Relaxed point defects in SrAl2SSeTe2 (R3m)

Each is one defect in a periodic cell, named by the atoms that it adds and removes. Nearby atoms may have rearranged, and its site needn't be the most stable one. Unless it was free, the lattice is the bulk crystal's, which may come from another functional.

Sr in place of one Te atom (Al14S7Se7Sr8Te13, charge -1, atomic moments summing to 0.4 μB), relaxed in r2SCAN+rVV10:
49
Lattice="-10.574 3.6629 0 -2.1148 10.9888 0 0 -4.8839 -13.7392" pbc="T T T"
Sr -2.075 -1.265 -13.632
Sr -4.239 2.451 -13.591
Sr -10.564 6.163 -13.606
S -8.461 -0.003 -12.348
S -4.149 7.199 -12.289
S -10.543 3.689 -12.154
S -6.41 3.66 -12.154
S -2.13 3.814 -12.215
S -8.381 7.352 -12.175
S -4.206 -0.045 -12.146
Al -8.862 -0.259 -10.184
Al -3.861 6.787 -10.144
Al -6.395 3.592 -9.957
Al -10.582 3.691 -9.955
Al -2.337 4.208 -10.042
Al -8.464 7.315 -9.978
Al -4.197 -0.101 -9.95
Te -2.043 -1.412 -8.966
Te -10.675 6.203 -8.951
Te -8.517 2.364 -8.912
Te -4.231 2.392 -8.928
Te -6.337 6.056 -8.923
Te -8.497 9.757 -8.923
Sr -2.052 6.288 -7.628
Te -4.229 0.023 -5.319
Te -10.574 3.705 -5.331
Te -6.342 3.672 -5.332
Te -8.411 7.347 -5.33
Te -2.136 3.746 -5.207
Te -4.197 7.331 -5.165
Te -10.582 10.971 -5.145
Al -10.524 6.14 -4.153
Al -4.292 2.43 -4.085
Al -8.468 2.511 -4.125
Al -6.383 6.062 -4.079
Al -8.385 9.731 -4.063
Al -4.231 9.851 -4.106
Al -2.122 6.12 -3.873
Se -8.355 2.392 -1.868
Se -10.587 6.197 -1.89
Se -4.265 9.683 -1.85
Se -4.159 2.448 -1.821
Se -6.303 6.135 -1.814
Se -8.5 9.814 -1.802
Se -2.109 6.11 -1.624
Sr -10.535 3.67 -0.229
Sr -6.299 3.671 -0.016
Sr -8.469 7.346 -0.029
Sr -6.333 10.964 -0.015

Sr in place of one Te atom (Al14S7Se7Sr8Te13, charge -3, atomic moments summing to 0.4 μB), loosely relaxed in r2SCAN+rVV10:
49
Lattice="-10.574 3.6629 0 -2.1148 10.9888 0 0 -4.8839 -13.7392" pbc="T T T"
Sr -4.293 2.482 -13.568
Sr -10.693 6.201 -13.344
S -8.54 -0.078 -12.282
S -4.246 7.247 -12.27
S -4.234 -0.06 -12.19
S -10.587 3.602 -12.156
S -6.535 3.689 -12.218
S -8.372 7.393 -12.186
S -2.273 3.907 -12.081
Al -8.885 -0.389 -10.09
Al -3.974 6.824 -10.103
Al -4.226 -0.109 -9.995
Al -10.602 3.617 -9.958
Al -6.47 3.554 -10.019
Al -8.483 7.283 -9.99
Al -2.372 4.363 -9.903
Te -2.099 -1.42 -8.96
Te -4.31 2.386 -8.988
Te -10.677 6.139 -9.021
Te -8.547 2.282 -8.927
Te -6.409 5.996 -8.925
Te -8.484 9.717 -8.92
Sr -2.141 6.283 -7.318
Te -2.151 3.304 -5.64
Te -4.105 0.036 -5.272
Te -10.506 3.508 -5.284
Te -8.445 7.315 -5.304
Te -6.361 3.722 -5.238
Te -4.358 7.356 -5.195
Te -10.346 11.08 -5.191
Al -4.184 2.504 -4.185
Al -8.228 9.719 -4.245
Al -8.471 2.516 -4.065
Al -6.356 6.126 -4.082
Al -4.106 9.736 -4.131
Al -10.77 7.247 -3.892
Al -10.947 9.55 -3.004
Se -4.22 2.484 -1.876
Se -10.636 6.021 -1.911
Se -8.695 9.818 -1.891
Se -8.394 2.296 -1.772
Se -6.351 6.173 -1.778
Se -4.388 9.667 -1.836
Se -2.139 6.295 -1.591
Sr -0.059 -0.034 -0.23
Sr -6.359 3.693 -0.069
Sr -8.565 7.251 -0.06
Sr -6.393 11.009 -0.086
Sr -2.111 3.647 -0.035

Al in place of one S atom (Al15S6Se7Sr7Te14, charge +1), relaxed in r2SCAN+rVV10:
49
Lattice="-10.574 3.6629 0 -2.1148 10.9888 0 0 -4.8839 -13.7392" pbc="T T T"
Sr -4.166 2.3 -13.59
Sr -8.4 2.424 -13.61
Sr -2.265 6.178 -13.618
Sr -10.437 6.149 -13.544
S -8.395 -0.107 -12.17
S -10.714 3.536 -12.181
S -2.091 3.692 -12.15
S -6.241 3.854 -12.201
S -3.961 -0.484 -12.091
S -7.885 7.341 -12.093
Al -3.459 -2.885 -12.022
Al -8.496 -0.013 -10
Al -10.614 3.659 -10.005
Al -6.346 3.709 -10.027
Al -2.152 3.724 -9.979
Al -4.15 -0.092 -9.901
Al -8.318 7.312 -9.898
Al -4.573 7.54 -9.739
Te -8.459 2.437 -8.912
Te -4.261 2.427 -8.916
Te -10.569 6.143 -8.937
Te -2.25 6.195 -8.932
Te -8.457 9.757 -8.818
Te -2.06 -1.024 -8.54
Te -6.462 5.945 -8.55
Te -8.429 7.306 -5.255
Te -4.219 7.282 -5.251
Te -10.556 11.026 -5.272
Te -4.226 -0.062 -5.185
Te -10.519 3.62 -5.226
Te -6.4 3.663 -5.224
Te -2.056 3.684 -5.226
Al -4.247 2.45 -4.215
Al -10.527 6.057 -4.107
Al -2.08 6.141 -4.072
Al -8.517 9.725 -4.096
Al -4.177 9.712 -4.081
Al -8.458 2.409 -3.958
Al -6.33 6.094 -4.033
Se -4.259 2.479 -1.929
Se -10.301 5.948 -1.831
Se -2.021 6.369 -1.791
Se -8.711 9.614 -1.812
Se -4.015 9.571 -1.8
Se -8.522 2.431 -1.66
Se -6.278 6.181 -1.736
Sr -1.939 3.732 -0.58
Sr -6.339 10.828 -0.598
Sr -6.316 3.657 -0.124

Al in place of one S atom (Al15S6Se7Sr7Te14, charge +3), relaxed in r2SCAN+rVV10:
49
Lattice="-10.574 3.6629 0 -2.1148 10.9888 0 0 -4.8839 -13.7392" pbc="T T T"
Sr -8.419 2.439 -13.712
Sr -10.555 6.112 -13.689
S -10.59 3.6 -12.156
S -6.222 4.091 -12.21
S -8.028 7.229 -12.207
S -8.495 -0.044 -12.145
S -4.21 -0.024 -12.133
S -2.104 3.741 -12.132
Al -5.661 6.541 -11.749
Al -6.241 3.607 -10.053
Al -8.479 7.433 -10.052
Al -8.41 0.049 -9.988
Al -4.203 -0.009 -9.974
Al -10.477 3.668 -10.003
Al -2.091 3.658 -9.976
Te -6.274 6.146 -8.972
Te -8.356 2.478 -8.858
Te -10.496 6.127 -8.888
Te -4.201 2.45 -8.821
Te -8.424 9.781 -8.816
Te -2.044 -1.015 -8.661
Te -1.898 6.03 -8.663
Al -4.065 7.405 -8.073
Te -8.501 7.325 -5.354
Te -10.492 3.734 -5.311
Te -6.392 3.696 -5.298
Te -2.078 3.673 -5.293
Te -4.237 7.319 -5.294
Te -10.604 11.079 -5.301
Te -4.269 0.047 -5.193
Al -4.246 2.559 -4.169
Al -8.56 9.742 -4.199
Al -4.159 9.873 -4.247
Al -10.579 6.12 -4.061
Al -6.497 6.083 -4.104
Al -2.004 6.062 -4.073
Al -8.471 2.471 -4.027
Se -3.964 9.564 -1.991
Se -4.233 2.663 -1.885
Se -8.835 9.554 -1.937
Se -10.552 6.09 -1.769
Se -2.113 6.083 -1.789
Se -6.303 6.213 -1.83
Se -8.461 2.439 -1.736
Sr -6.419 10.862 -1.098
Sr -6.345 3.712 -0.057
Sr -0.072 0.018 -0.037
Sr -2.12 3.615 -0.024
Sr -4.174 7.314 0.001

Al in place of one S atom (Al15S6Se7Sr7Te14, charge -1), loosely relaxed in r2SCAN+rVV10:
49
Lattice="-10.574 3.6629 0 -2.1148 10.9888 0 0 -4.8839 -13.7392" pbc="T T T"
Sr -6.315 -1.237 -13.541
Sr -8.456 2.415 -13.49
Sr -10.618 6.043 -13.362
Sr -2.154 -1.82 -13.23
S -6.175 3.94 -12.32
S -2.332 3.946 -12.274
S -8.685 -0.169 -12.203
S -8.101 7.199 -12.243
S -4.12 0.025 -12.08
S -10.707 3.492 -12.056
Al -4.31 5.669 -12.079
Al -2.948 4.355 -10.156
Al -5.779 4.189 -10.127
Al -8.403 7.327 -10.056
Al -8.499 0.131 -10.024
Al -4.277 7.586 -10.028
Al -4.149 0.085 -9.89
Al -10.526 3.791 -9.874
Te -8.287 2.597 -9.067
Te -10.633 6.315 -9.146
Te -8.461 9.818 -8.958
Te -4.271 2.509 -8.737
Te -6.391 6.283 -8.652
Te -2.093 6.389 -8.691
Te -2.066 -0.931 -8.575
Te -10.48 3.604 -5.163
Te -6.334 3.596 -5.223
Te -2.077 3.597 -5.218
Te -4.213 7.11 -5.197
Te -8.467 7.233 -5.213
Te -10.619 10.878 -5.219
Te -4.299 -0.051 -5.145
Al -4.219 9.62 -4.263
Al -8.385 2.296 -4.032
Al -4.205 2.438 -4.03
Al -6.384 6.009 -3.993
Al -10.584 6.054 -3.981
Al -8.55 9.64 -4.02
Al -2.094 5.981 -3.872
Se -4.198 9.541 -1.988
Se -4.157 2.69 -1.758
Se -8.784 9.522 -1.752
Se -10.22 13.11 -1.763
Se -6.498 6.023 -1.702
Se -10.63 6.224 -1.702
Se -2.01 5.865 -1.594
Sr -6.477 10.934 -0.711
Sr -10.407 3.546 -0.6
Sr -4.204 7.192 -0.127

Al in place of one S atom (Al15S6Se7Sr7Te14, charge +2, atomic moments summing to 0.3 μB), relaxed in r2SCAN+rVV10:
49
Lattice="-10.574 3.6629 0 -2.1148 10.9888 0 0 -4.8839 -13.7392" pbc="T T T"
Sr -2.144 6.102 -13.719
Sr -4.183 2.341 -13.626
Sr -8.411 2.42 -13.601
Sr -10.463 6.128 -13.573
S -8.397 -0.104 -12.154
S -10.725 3.531 -12.171
S -2.092 3.679 -12.152
S -6.252 3.867 -12.196
S -3.999 -0.458 -12.079
S -7.939 7.377 -12.086
Al -3.638 -2.774 -11.889
Al -8.457 0 -9.987
Al -10.599 3.638 -10
Al -6.341 3.706 -10.027
Al -2.131 3.699 -9.986
Al -4.159 -0.064 -9.862
Al -8.352 7.305 -9.864
Al -4.447 7.467 -9.792
Te -8.446 2.449 -8.885
Te -4.248 2.429 -8.895
Te -10.564 6.12 -8.911
Te -2.212 6.175 -8.921
Te -8.455 9.755 -8.785
Te -2.066 -1.115 -8.582
Te -6.393 5.995 -8.602
Te -8.427 7.299 -5.273
Te -4.224 7.293 -5.261
Te -10.562 11.011 -5.294
Te -4.226 -0.044 -5.159
Te -10.528 3.624 -5.248
Te -6.361 3.659 -5.199
Te -2.063 3.672 -5.19
Al -4.23 2.443 -4.143
Al -10.515 6.053 -4.108
Al -2.088 6.149 -4.091
Al -8.524 9.717 -4.112
Al -4.177 9.716 -4.092
Al -8.454 2.404 -4.014
Al -6.331 6.104 -4.044
Se -4.228 2.468 -1.835
Se -10.308 5.947 -1.825
Se -2.045 6.394 -1.807
Se -8.746 9.582 -1.828
Se -4.041 9.609 -1.801
Se -8.473 2.375 -1.712
Se -6.293 6.223 -1.747
Sr -1.908 3.783 -0.585
Sr -6.402 10.783 -0.602
Sr -6.355 3.704 -0.17

Al in place of one Se atom (Al15S7Se6Sr7Te14, charge +1), relaxed in r2SCAN+rVV10:
49
Lattice="-10.574 3.6629 0 -2.1148 10.9888 0 0 -4.8839 -13.7392" pbc="T T T"
Sr -8.453 2.456 -13.695
Sr -2.256 -1.263 -13.222
Sr -10.596 6.222 -13.168
S -6.252 3.66 -12.273
S -8.522 -0.045 -12.207
S -4.48 0.112 -12.128
S -2.307 3.863 -12.137
S -4.343 7.113 -12.139
S -8.258 7.456 -12.131
S -10.51 3.596 -12.032
Al -6.335 3.678 -10.1
Al -8.475 0 -10.032
Al -4.302 0.052 -9.967
Al -2.186 3.73 -9.974
Al -4.266 7.272 -9.975
Al -8.389 7.368 -9.965
Al -10.545 3.637 -9.865
Te -2.181 -1.237 -8.865
Te -10.584 6.156 -8.905
Te -8.402 2.427 -8.837
Te -4.279 2.479 -8.82
Te -6.359 6.054 -8.792
Te -2.125 6.147 -8.799
Te -8.495 9.78 -8.8
Te -2.154 3.523 -5.479
Te -10.476 11.114 -5.465
Te -4.223 -0.01 -5.173
Te -10.538 3.671 -5.181
Te -6.348 3.654 -5.161
Te -8.468 7.346 -5.241
Te -4.117 7.252 -5.177
Al -1.835 5.942 -4.222
Al -10.647 6.163 -4.156
Al -8.549 9.804 -4.154
Al -4.188 2.454 -4.055
Al -6.313 6.116 -4.091
Al -4.203 9.717 -4.109
Al -8.462 2.397 -4.027
Al -11.487 9.099 -1.869
Se -4.084 2.591 -1.755
Se -6.39 6.196 -1.799
Se -10.844 6.565 -1.839
Se -4.272 9.739 -1.818
Se -8.986 9.804 -1.834
Se -10.744 13.205 -1.732
Sr -0.088 0.143 -0.15
Sr -6.429 3.665 -0.167
Sr -4.065 7.248 -0.162
Sr -6.46 10.956 -0.19

Al in place of one Se atom (Al15S7Se6Sr7Te14, charge +5), loosely relaxed in r2SCAN+rVV10:
49
Lattice="-10.574 3.6629 0 -2.1148 10.9888 0 0 -4.8839 -13.7392" pbc="T T T"
Sr -6.376 -1.203 -13.731
Sr -2.242 6.104 -13.667
Sr -2.259 -1.384 -13.602
Sr -8.553 2.246 -13.605
Sr -4.423 2.477 -13.469
Sr -10.534 6.097 -12.468
S -4.29 -0.016 -12.095
S -6.601 3.726 -12.102
S -8.159 7.473 -12.052
S -8.53 -0.204 -12.045
S -10.689 3.342 -12.045
S -2.361 3.793 -11.952
S -4.316 7.193 -12.035
Al -8.362 -0.013 -9.892
Al -4.275 -0.022 -9.917
Al -10.635 3.471 -9.866
Al -6.434 3.663 -9.933
Al -4.397 7.337 -9.872
Al -8.342 7.368 -9.881
Al -2.254 3.578 -9.783
Te -10.566 6.043 -8.937
Te -2.21 -1.248 -8.712
Te -8.493 2.375 -8.717
Te -4.372 2.389 -8.74
Te -6.389 6.031 -8.671
Te -2.149 6.106 -8.709
Te -8.46 9.739 -8.676
Al -2.291 6.041 -5.928
Te -2.136 3.486 -5.414
Te -10.675 3.764 -5.37
Te -4.423 7.444 -5.383
Te -6.293 3.725 -5.337
Te -8.472 7.194 -5.32
Te -10.479 11.058 -5.298
Te -4.174 -0.003 -5.237
Al -8.517 2.765 -4.351
Al -8.238 9.544 -4.253
Al -4.276 2.448 -4.09
Al -10.603 6.144 -4.045
Al -6.33 6.072 -4.043
Al -4.175 9.78 -4.041
Al -10.182 11.261 -2.725
Se -8.62 2.336 -1.957
Se -8.789 9.674 -1.877
Se -4.328 2.439 -1.816
Se -10.693 6.116 -1.769
Se -6.367 6.165 -1.763
Se -4.179 9.564 -1.774
Sr -6.354 10.936 -0.083

Al in place of one Se atom (Al15S7Se6Sr7Te14, charge -1), loosely relaxed in r2SCAN+rVV10:
49
Lattice="-10.574 3.6629 0 -2.1148 10.9888 0 0 -4.8839 -13.7392" pbc="T T T"
Sr -0.08 -4.77 -13.736
Sr -4.316 2.585 -13.292
Sr -10.479 6.179 -13.115
S -2.206 -3.391 -12.325
S -4.174 -0.055 -12.209
S -8.406 0.057 -12.218
S -10.64 3.488 -12.179
S -6.6 3.914 -12.175
S -8.196 7.525 -12.132
S -2.133 3.909 -11.982
Al -4.265 7.466 -10.17
Al -4.229 0.041 -10.044
Al -8.448 0.086 -10.05
Al -10.616 3.649 -10.02
Al -6.432 3.806 -10.018
Al -8.376 7.457 -9.979
Al -2.139 3.823 -9.826
Te -4.321 2.51 -8.899
Te -10.534 6.15 -8.918
Te -2.16 -1.162 -8.814
Te -8.482 2.507 -8.832
Te -6.3 6.211 -8.824
Te -2.156 6.312 -8.845
Te -8.475 9.872 -8.816
Te -2.16 3.345 -5.463
Te -4.287 7.04 -5.377
Te -10.598 10.848 -5.332
Te -10.543 3.479 -5.233
Te -4.294 -0.179 -5.108
Te -6.446 3.573 -5.136
Te -8.495 7.265 -5.138
Al -4.277 2.25 -4.227
Al -10.656 5.949 -4.184
Al -8.548 2.187 -4.075
Al -2.151 5.843 -3.985
Al -6.343 6.029 -4.047
Al -8.532 9.765 -4.037
Al -3.173 8.829 -3.719
Se -4.194 2.6 -1.923
Se -10.634 6.087 -1.874
Al -1.907 7.524 -1.896
Se -6.125 6.233 -1.74
Se -4.194 9.592 -1.706
Se -8.837 9.878 -1.711
Se -10.682 13.201 -1.703
Sr -2.093 4.191 -0.535
Sr -6.354 11.097 -0.295
Sr -8.476 7.343 -0.177
Sr -6.341 3.709 -0.149

Al in place of one Se atom (Al15S7Se6Sr7Te14, charge +4, atomic moments summing to 0.3 μB), relaxed in r2SCAN+rVV10:
49
Lattice="-10.574 3.6629 0 -2.1148 10.9888 0 0 -4.8839 -13.7392" pbc="T T T"
Sr -8.516 2.323 -13.688
Sr -2.192 -1.314 -13.599
Sr -4.346 2.464 -13.523
Sr -10.486 6.174 -12.751
S -8.527 -0.138 -12.089
S -4.283 -0.013 -12.099
S -10.62 3.46 -12.076
S -6.514 3.728 -12.142
S -4.259 7.227 -12.075
S -2.298 3.807 -11.998
S -8.139 7.484 -12.038
Al -6.412 3.674 -9.972
Al -8.357 0.02 -9.933
Al -4.267 -0.006 -9.923
Al -10.604 3.539 -9.9
Al -8.368 7.377 -9.878
Al -4.383 7.356 -9.914
Al -2.218 3.583 -9.834
Te -10.562 6.069 -8.919
Te -4.348 2.416 -8.762
Te -2.179 -1.227 -8.744
Te -8.475 2.403 -8.741
Te -6.376 6.044 -8.704
Te -2.141 6.113 -8.75
Te -8.467 9.77 -8.687
Al -2.282 6.013 -5.97
Te -2.148 3.445 -5.437
Te -4.428 7.415 -5.404
Te -10.604 3.698 -5.283
Te -6.359 3.666 -5.274
Te -8.463 7.261 -5.269
Te -4.22 -0.009 -5.205
Te -10.583 10.969 -5.128
Al -4.282 2.444 -4.069
Al -8.503 2.61 -4.147
Al -10.587 6.131 -4.067
Al -6.346 6.055 -4.053
Al -8.317 9.616 -4.11
Al -4.196 9.767 -4.065
Al -10.913 10.799 -2.453
Se -4.239 2.511 -1.794
Se -6.325 6.149 -1.772
Se -10.684 6.153 -1.789
Se -4.204 9.573 -1.794
Se -8.801 9.784 -1.793
Se -10.659 13.136 -1.819
Sr -6.336 10.976 -0.104
Sr -6.366 3.68 -0.008
Sr -2.196 10.996 -0.026

Al in place of one Te atom (Al15S7Se7Sr7Te13, charge +1), relaxed in r2SCAN+rVV10:
49
Lattice="-10.574 3.6629 0 -2.1148 10.9888 0 0 -4.8839 -13.7392" pbc="T T T"
Sr -6.459 -1.409 -13.72
Sr -2.18 5.924 -13.701
Sr -4.39 2.227 -13.621
Sr -8.622 2.338 -13.598
S -4.332 7.225 -12.275
S -8.576 -0.155 -12.151
S -2.222 3.506 -12.174
S -10.791 3.608 -12.209
S -6.458 3.581 -12.159
S -8.563 7.089 -12.228
S -4.328 -0.212 -12.138
Al -8.53 7.208 -10.063
Al -4.314 7.242 -10.093
Al -8.551 -0.107 -9.981
Al -4.299 -0.119 -9.972
Al -10.693 3.584 -10.035
Al -6.414 3.591 -9.987
Al -2.197 3.569 -10
Te -8.563 2.363 -8.893
Te -10.65 6.015 -8.868
Te -6.408 6.038 -8.869
Te -2.24 6.022 -8.865
Te -8.55 9.636 -8.867
Te -2.188 -1.355 -8.84
Te -4.316 2.335 -8.838
Te -10.335 3.775 -5.408
Te -1.933 3.923 -5.36
Te -10.078 11.2 -5.32
Te -6.153 3.933 -5.215
Te -8.14 7.53 -5.233
Te -3.798 0.242 -5.068
Al -10.347 6.301 -4.417
Al -1.715 6.444 -4.332
Al -8.225 2.612 -4.122
Al -4.078 2.724 -4.105
Al -8.111 9.94 -4.025
Al -6.144 6.292 -3.833
Al -3.876 7.465 -3.629
Al -1.588 0.204 -3.47
Se -11.05 5.678 -2.198
Se -2.376 6.051 -1.978
Se -4.188 9.399 -2.026
Se -8.583 2.379 -1.864
Se -4.342 2.329 -1.838
Se -8.596 9.554 -1.804
Se -6.656 5.942 -1.597
Sr -2.261 3.582 -0.098
Sr -6.437 10.825 -0.11
Sr -10.722 10.893 -0.142

Al in place of one Te atom (Al15S7Se7Sr7Te13, charge +3), relaxed in r2SCAN+rVV10:
49
Lattice="-10.574 3.6629 0 -2.1148 10.9888 0 0 -4.8839 -13.7392" pbc="T T T"
Sr -6.455 5.975 -13.662
Sr -10.662 6.084 -13.685
Sr -12.646 9.613 -13.71
Sr -4.383 2.374 -13.178
S -8.382 -0.124 -12.264
S -10.637 3.577 -12.258
S -4.265 7.228 -12.311
S -4.284 -0.252 -12.17
S -6.714 3.587 -12.166
S -8.525 7.322 -12.242
S -2.106 3.618 -12.098
Al -8.488 -0.062 -10.079
Al -10.641 3.591 -10.062
Al -8.504 7.277 -10.053
Al -4.254 7.268 -10.114
Al -4.265 -0.128 -9.989
Al -6.481 3.621 -9.985
Al -2.122 3.628 -9.919
Te -2.145 -1.326 -8.88
Te -8.562 2.357 -8.872
Te -4.314 2.371 -8.943
Te -10.586 6.012 -8.865
Te -6.369 6.076 -8.924
Te -2.166 6.094 -8.887
Te -8.528 9.697 -8.873
Te -8.231 7.467 -5.481
Te -10.491 11.174 -5.461
Te -6.269 3.811 -5.323
Te -3.911 0.14 -5.245
Te -10.625 3.725 -5.245
Te -1.87 3.993 -5.212
Al -10.34 6.198 -4.413
Al -8.313 9.971 -4.429
Al -4.112 2.639 -4.332
Al -8.43 2.576 -4.158
Al -6.189 6.256 -4.248
Al -11.382 9.558 -3.548
Al -2.012 0.509 -3.178
Al -4.313 7.395 -3.025
Se -9.264 9.383 -2.282
Se -3.945 2.048 -2.05
Se -10.852 5.768 -2.097
Se -8.439 2.337 -1.872
Se -2.448 6.29 -1.885
Se -6.246 6.229 -1.803
Se -4.321 9.523 -1.82
Sr -6.292 3.567 -0.198
Sr -8.639 7.13 -0.108
Sr -2.173 3.615 -0.049

Al in place of one Te atom (Al15S7Se7Sr7Te13, charge -1), relaxed in r2SCAN+rVV10:
49
Lattice="-10.574 3.6629 0 -2.1148 10.9888 0 0 -4.8839 -13.7392" pbc="T T T"
S -4.227 0.035 -12.171
S -2.138 3.64 -12.177
S -6.303 3.656 -12.169
S -4.221 7.335 -12.159
S -8.471 -0.011 -12.137
S -10.57 3.656 -12.139
S -8.454 7.314 -12.149
Al -8.451 -0.001 -9.979
Al -4.215 0.011 -10.013
Al -10.558 3.663 -9.982
Al -6.314 3.662 -10.01
Al -2.112 3.657 -10.019
Al -8.444 7.327 -9.99
Al -4.214 7.33 -10.004
Te -2.114 -1.231 -8.812
Te -8.439 2.443 -8.826
Te -4.218 2.438 -8.818
Te -10.575 6.109 -8.83
Te -6.323 6.103 -8.813
Te -2.121 6.092 -8.811
Te -8.442 9.767 -8.829
Te -4.244 0.073 -5.235
Te -6.416 3.633 -5.239
Te -2.112 3.575 -5.237
Te -10.524 3.704 -5.238
Te -8.535 7.357 -5.233
Te -10.516 10.951 -5.236
Al -4.238 7.322 -4.73
Al -2.123 6.064 -4.165
Al -4.23 9.784 -4.163
Al -8.487 2.385 -4.085
Al -4.286 2.477 -4.08
Al -10.585 6.096 -4.062
Al -6.383 6.107 -4.145
Al -8.422 9.776 -4.079
Se -8.453 2.427 -1.788
Se -4.238 2.459 -1.783
Se -10.564 6.107 -1.768
Se -6.41 6.068 -1.801
Se -2.054 6.074 -1.817
Se -8.437 9.761 -1.781
Se -4.223 9.839 -1.816
Sr -4.227 7.327 -0.162
Sr -10.572 3.654 -0.042
Sr -6.35 3.666 -0.026
Sr -2.113 3.674 -0.04
Sr -8.448 7.324 -0.018
Sr -10.569 10.975 -0.041
Sr -6.332 10.995 -0.043

Al in place of one Te atom (Al15S7Se7Sr7Te13, charge -3), relaxed in r2SCAN+rVV10:
49
Lattice="-10.574 3.6629 0 -2.1148 10.9888 0 0 -4.8839 -13.7392" pbc="T T T"
Sr -6.359 -1.225 -13.686
Sr -2.102 -1.228 -13.736
Sr -8.46 2.419 -13.697
Sr -10.601 6.106 -13.736
Sr -6.327 6.109 -13.676
Sr -2.125 6.101 -13.661
S -8.455 -0.008 -12.174
S -4.213 0.006 -12.217
S -6.331 3.641 -12.193
S -2.124 3.629 -12.178
S -10.57 3.669 -12.187
S -8.484 7.298 -12.185
S -4.239 7.362 -12.166
Al -8.859 -0.259 -9.963
Al -4.206 0.008 -10.012
Al -10.537 3.68 -9.978
Al -6.35 3.654 -9.984
Al -2.102 4.13 -9.97
Al -3.771 7.122 -9.963
Al -8.43 7.3 -9.976
Te -2.097 -1.199 -8.924
Te -8.447 2.389 -8.929
Te -4.233 2.438 -8.926
Te -10.576 6.111 -8.915
Te -6.309 6.102 -8.934
Te -8.435 9.754 -8.941
Al -2.099 6.089 -8.339
Te -4.243 0 -5.256
Te -2.129 3.638 -5.297
Te -10.574 3.659 -5.26
Te -4.267 7.336 -5.287
Te -10.547 11.013 -5.273
Te -6.349 3.675 -5.247
Te -8.474 7.343 -5.245
Al -2.124 6.102 -4.162
Al -8.458 2.443 -4.059
Al -4.234 2.438 -4.059
Al -10.597 6.096 -4.078
Al -6.363 6.118 -4.061
Al -4.246 9.76 -4.081
Al -8.472 9.78 -4.047
Se -2.113 6.09 -1.869
Se -4.246 2.436 -1.777
Se -8.472 2.46 -1.781
Se -10.563 6.086 -1.799
Se -6.348 6.094 -1.78
Se -8.445 9.76 -1.767
Se -4.23 9.789 -1.802
Sr -4.206 7.332 -0.01

Al in place of one Te atom (Al15S7Se7Sr7Te13, charge +2, atomic moments summing to 0.4 μB), loosely relaxed in r2SCAN+rVV10:
49
Lattice="-10.574 3.6629 0 -2.1148 10.9888 0 0 -4.8839 -13.7392" pbc="T T T"
Sr -6.438 6.005 -13.67
Sr -10.657 6.107 -13.732
Sr -4.374 2.399 -13.217
S -8.406 -0.092 -12.259
S -10.644 3.611 -12.264
S -4.25 7.246 -12.294
S -4.275 -0.218 -12.164
S -6.695 3.605 -12.165
S -8.533 7.33 -12.24
S -2.095 3.629 -12.11
Al -8.486 -0.054 -10.079
Al -10.637 3.601 -10.073
Al -8.506 7.28 -10.055
Al -4.249 7.272 -10.105
Al -4.264 -0.118 -9.985
Al -6.466 3.629 -9.989
Al -2.118 3.628 -9.934
Te -2.138 -1.317 -8.876
Te -8.554 2.369 -8.878
Te -4.305 2.379 -8.932
Te -10.589 6.016 -8.862
Te -6.368 6.083 -8.914
Te -2.162 6.089 -8.882
Te -8.529 9.699 -8.869
Te -8.268 7.368 -5.461
Te -10.579 11.159 -5.464
Te -4.046 0.012 -5.276
Te -10.554 3.641 -5.252
Te -6.142 3.757 -5.26
Te -1.841 3.952 -5.182
Al -8.396 9.894 -4.511
Al -10.365 6.095 -4.362
Al -3.998 2.469 -4.255
Al -8.363 2.563 -4.184
Al -6.169 6.228 -4.245
Al -11.41 9.535 -3.55
Al -2.006 0.593 -3.253
Al -4.329 7.46 -3.041
Se -9.285 9.4 -2.31
Se -10.794 5.808 -2.01
Se -4.075 2.125 -1.928
Se -8.427 2.361 -1.883
Se -2.468 6.324 -1.889
Se -6.251 6.261 -1.795
Se -4.323 9.581 -1.842
Sr -6.301 3.599 -0.199
Sr -2.177 3.622 -0.078
Sr -8.64 7.165 -0.129
Sr -12.647 14.513 -0.003
